Relaxed structures: SrRh2B2N

In SrRh2B2N at 5 GPa, every Rh atom was replaced by Co, Ga, Ir or Pt. Each began in the structure of SrRh2B2N, and the atoms and the lattice relaxed at 5 GPa within its symmetry.

SrRh2B2N (I4/mmm), at 5 GPa, relaxed in rev-vdW-DF2 (VASP):
{"group": "I4/mmm", "cell": {"a": 3.813, "c": 10.105}, "sites": [["B", "4e", 0, 0, 0.3587], ["N", "2b", 0, 0, 0.5], ["Rh", "4d", 0, 0.5, 0.25], ["Sr", "2a", 0, 0, 0]]}

SrRh2B2N (I4/mmm), at 5 GPa, relaxed in mBEEF (VASP):
{"group": "I4/mmm", "cell": {"a": 3.805, "c": 10.095}, "sites": [["B", "4e", 0, 0, 0.3588], ["N", "2b", 0, 0, 0.5], ["Rh", "4d", 0, 0.5, 0.25], ["Sr", "2a", 0, 0, 0]]}

SrRh2B2N (I4/mmm), at 5 GPa, relaxed in r2SCAN+SOC (our DFT code):
{"group": "I4/mmm", "cell": {"a": 3.815, "c": 10.083}, "sites": [["B", "4e", 0, 0, 0.3585], ["N", "2b", 0, 0, 0.5], ["Rh", "4d", 0, 0.5, 0.25], ["Sr", "2a", 0, 0, 0]]}

SrCo2B2N (I4/mmm), at 5 GPa, relaxed in r2SCAN (our DFT code):
{"group": "I4/mmm", "cell": {"a": 3.577, "c": 10.015}, "sites": [["B", "4e", 0, 0, 0.356], ["Co", "4d", 0, 0.5, 0.25], ["N", "2b", 0, 0, 0.5], ["Sr", "2a", 0, 0, 0]]}

SrCo2B2N (I4/mmm), at 5 GPa, relaxed in PBEsol (our DFT code):
{"group": "I4/mmm", "cell": {"a": 3.55, "c": 9.999}, "sites": [["B", "4e", 0, 0, 0.3562], ["Co", "4d", 0, 0.5, 0.25], ["N", "2b", 0, 0, 0.5], ["Sr", "2a", 0, 0, 0]]}

SrCo2B2N (I4/mmm), at 5 GPa, relaxed in rev-vdW-DF2 (VASP):
{"group": "I4/mmm", "cell": {"a": 3.581, "c": 10.018}, "sites": [["B", "4e", 0, 0, 0.3564], ["Co", "4d", 0, 0.5, 0.25], ["N", "2b", 0, 0, 0.5], ["Sr", "2a", 0, 0, 0]]}

SrCo2B2N (I4/mmm), at 5 GPa, relaxed in mBEEF (VASP):
{"group": "I4/mmm", "cell": {"a": 3.579, "c": 9.98}, "sites": [["B", "4e", 0, 0, 0.3558], ["Co", "4d", 0, 0.5, 0.25], ["N", "2b", 0, 0, 0.5], ["Sr", "2a", 0, 0, 0]]}

SrCo2B2N (I4/mmm), at 5 GPa, relaxed in r2SCAN+SOC (our DFT code):
{"group": "I4/mmm", "cell": {"a": 3.575, "c": 10.022}, "sites": [["B", "4e", 0, 0, 0.3561], ["Co", "4d", 0, 0.5, 0.25], ["N", "2b", 0, 0, 0.5], ["Sr", "2a", 0, 0, 0]]}

SrCo2B2N (I4/mmm), at 5 GPa, relaxed in HSE06 (our DFT code):
{"group": "I4/mmm", "cell": {"a": 3.596, "c": 9.752}, "sites": [["B", "4e", 0, 0, 0.3525], ["Co", "4d", 0, 0.5, 0.25], ["N", "2b", 0, 0, 0.5], ["Sr", "2a", 0, 0, 0]]}

SrGa2B2N (I4/mmm), at 5 GPa, relaxed in r2SCAN (our DFT code):
{"group": "I4/mmm", "cell": {"a": 3.753, "c": 10.982}, "sites": [["B", "4e", 0, 0, 0.3714], ["Ga", "4d", 0, 0.5, 0.25], ["N", "2b", 0, 0, 0.5], ["Sr", "2a", 0, 0, 0]]}

SrGa2B2N (I4/mmm), at 5 GPa, relaxed in PBEsol (our DFT code):
{"group": "I4/mmm", "cell": {"a": 3.73, "c": 10.926}, "sites": [["B", "4e", 0, 0, 0.371], ["Ga", "4d", 0, 0.5, 0.25], ["N", "2b", 0, 0, 0.5], ["Sr", "2a", 0, 0, 0]]}

SrGa2B2N (I4/mmm), at 5 GPa, relaxed in rev-vdW-DF2 (VASP):
{"group": "I4/mmm", "cell": {"a": 3.764, "c": 10.964}, "sites": [["B", "4e", 0, 0, 0.3713], ["Ga", "4d", 0, 0.5, 0.25], ["N", "2b", 0, 0, 0.5], ["Sr", "2a", 0, 0, 0]]}

SrGa2B2N (I4/mmm), at 5 GPa, relaxed in mBEEF (VASP):
{"group": "I4/mmm", "cell": {"a": 3.773, "c": 10.988}, "sites": [["B", "4e", 0, 0, 0.3716], ["Ga", "4d", 0, 0.5, 0.25], ["N", "2b", 0, 0, 0.5], ["Sr", "2a", 0, 0, 0]]}

SrGa2B2N (I4/mmm), at 5 GPa, relaxed in r2SCAN+SOC (our DFT code):
{"group": "I4/mmm", "cell": {"a": 3.753, "c": 10.981}, "sites": [["B", "4e", 0, 0, 0.3714], ["Ga", "4d", 0, 0.5, 0.25], ["N", "2b", 0, 0, 0.5], ["Sr", "2a", 0, 0, 0]]}

SrGa2B2N (I4/mmm), at 5 GPa, relaxed in HSE06 (our DFT code):
{"group": "I4/mmm", "cell": {"a": 3.755, "c": 10.989}, "sites": [["B", "4e", 0, 0, 0.372], ["Ga", "4d", 0, 0.5, 0.25], ["N", "2b", 0, 0, 0.5], ["Sr", "2a", 0, 0, 0]]}

SrIr2B2N (I4/mmm), at 5 GPa, relaxed in r2SCAN (our DFT code):
{"group": "I4/mmm", "cell": {"a": 3.808, "c": 10.302}, "sites": [["B", "4e", 0, 0, 0.3606], ["Ir", "4d", 0, 0.5, 0.25], ["N", "2b", 0, 0, 0.5], ["Sr", "2a", 0, 0, 0]]}

SrIr2B2N (I4/mmm), at 5 GPa, relaxed in PBEsol (our DFT code):
{"group": "I4/mmm", "cell": {"a": 3.781, "c": 10.3}, "sites": [["B", "4e", 0, 0, 0.3606], ["Ir", "4d", 0, 0.5, 0.25], ["N", "2b", 0, 0, 0.5], ["Sr", "2a", 0, 0, 0]]}

SrIr2B2N (I4/mmm), at 5 GPa, relaxed in rev-vdW-DF2 (VASP):
{"group": "I4/mmm", "cell": {"a": 3.814, "c": 10.327}, "sites": [["B", "4e", 0, 0, 0.3611], ["Ir", "4d", 0, 0.5, 0.25], ["N", "2b", 0, 0, 0.5], ["Sr", "2a", 0, 0, 0]]}

SrIr2B2N (I4/mmm), at 5 GPa, relaxed in mBEEF (VASP):
{"group": "I4/mmm", "cell": {"a": 3.768, "c": 10.367}, "sites": [["B", "4e", 0, 0, 0.3618], ["Ir", "4d", 0, 0.5, 0.25], ["N", "2b", 0, 0, 0.5], ["Sr", "2a", 0, 0, 0]]}

SrIr2B2N (I4/mmm), at 5 GPa, relaxed in r2SCAN+SOC (our DFT code):
{"group": "I4/mmm", "cell": {"a": 3.793, "c": 10.372}, "sites": [["B", "4e", 0, 0, 0.3616], ["Ir", "4d", 0, 0.5, 0.25], ["N", "2b", 0, 0, 0.5], ["Sr", "2a", 0, 0, 0]]}

SrIr2B2N (I4/mmm), at 5 GPa, relaxed in HSE06 (our DFT code):
{"group": "I4/mmm", "cell": {"a": 3.804, "c": 10.221}, "sites": [["B", "4e", 0, 0, 0.3598], ["Ir", "4d", 0, 0.5, 0.25], ["N", "2b", 0, 0, 0.5], ["Sr", "2a", 0, 0, 0]]}

SrPt2B2N (I4/mmm), at 5 GPa, relaxed in r2SCAN (our DFT code):
{"group": "I4/mmm", "cell": {"a": 3.828, "c": 10.49}, "sites": [["B", "4e", 0, 0, 0.3658], ["N", "2b", 0, 0, 0.5], ["Pt", "4d", 0, 0.5, 0.25], ["Sr", "2a", 0, 0, 0]]}

SrPt2B2N (I4/mmm), at 5 GPa, relaxed in PBEsol (our DFT code):
{"group": "I4/mmm", "cell": {"a": 3.802, "c": 10.457}, "sites": [["B", "4e", 0, 0, 0.3651], ["N", "2b", 0, 0, 0.5], ["Pt", "4d", 0, 0.5, 0.25], ["Sr", "2a", 0, 0, 0]]}

SrPt2B2N (I4/mmm), at 5 GPa, relaxed in rev-vdW-DF2 (VASP):
{"group": "I4/mmm", "cell": {"a": 3.832, "c": 10.492}, "sites": [["B", "4e", 0, 0, 0.3657], ["N", "2b", 0, 0, 0.5], ["Pt", "4d", 0, 0.5, 0.25], ["Sr", "2a", 0, 0, 0]]}

SrPt2B2N (I4/mmm), at 5 GPa, relaxed in mBEEF (VASP):
{"group": "I4/mmm", "cell": {"a": 3.794, "c": 10.48}, "sites": [["B", "4e", 0, 0, 0.3657], ["N", "2b", 0, 0, 0.5], ["Pt", "4d", 0, 0.5, 0.25], ["Sr", "2a", 0, 0, 0]]}

SrPt2B2N (I4/mmm), at 5 GPa, relaxed in r2SCAN+SOC (our DFT code):
{"group": "I4/mmm", "cell": {"a": 3.821, "c": 10.502}, "sites": [["B", "4e", 0, 0, 0.3659], ["N", "2b", 0, 0, 0.5], ["Pt", "4d", 0, 0.5, 0.25], ["Sr", "2a", 0, 0, 0]]}

SrPt2B2N (I4/mmm), at 5 GPa, relaxed in HSE06 (our DFT code):
{"group": "I4/mmm", "cell": {"a": 3.812, "c": 10.495}, "sites": [["B", "4e", 0, 0, 0.3663], ["N", "2b", 0, 0, 0.5], ["Pt", "4d", 0, 0.5, 0.25], ["Sr", "2a", 0, 0, 0]]}
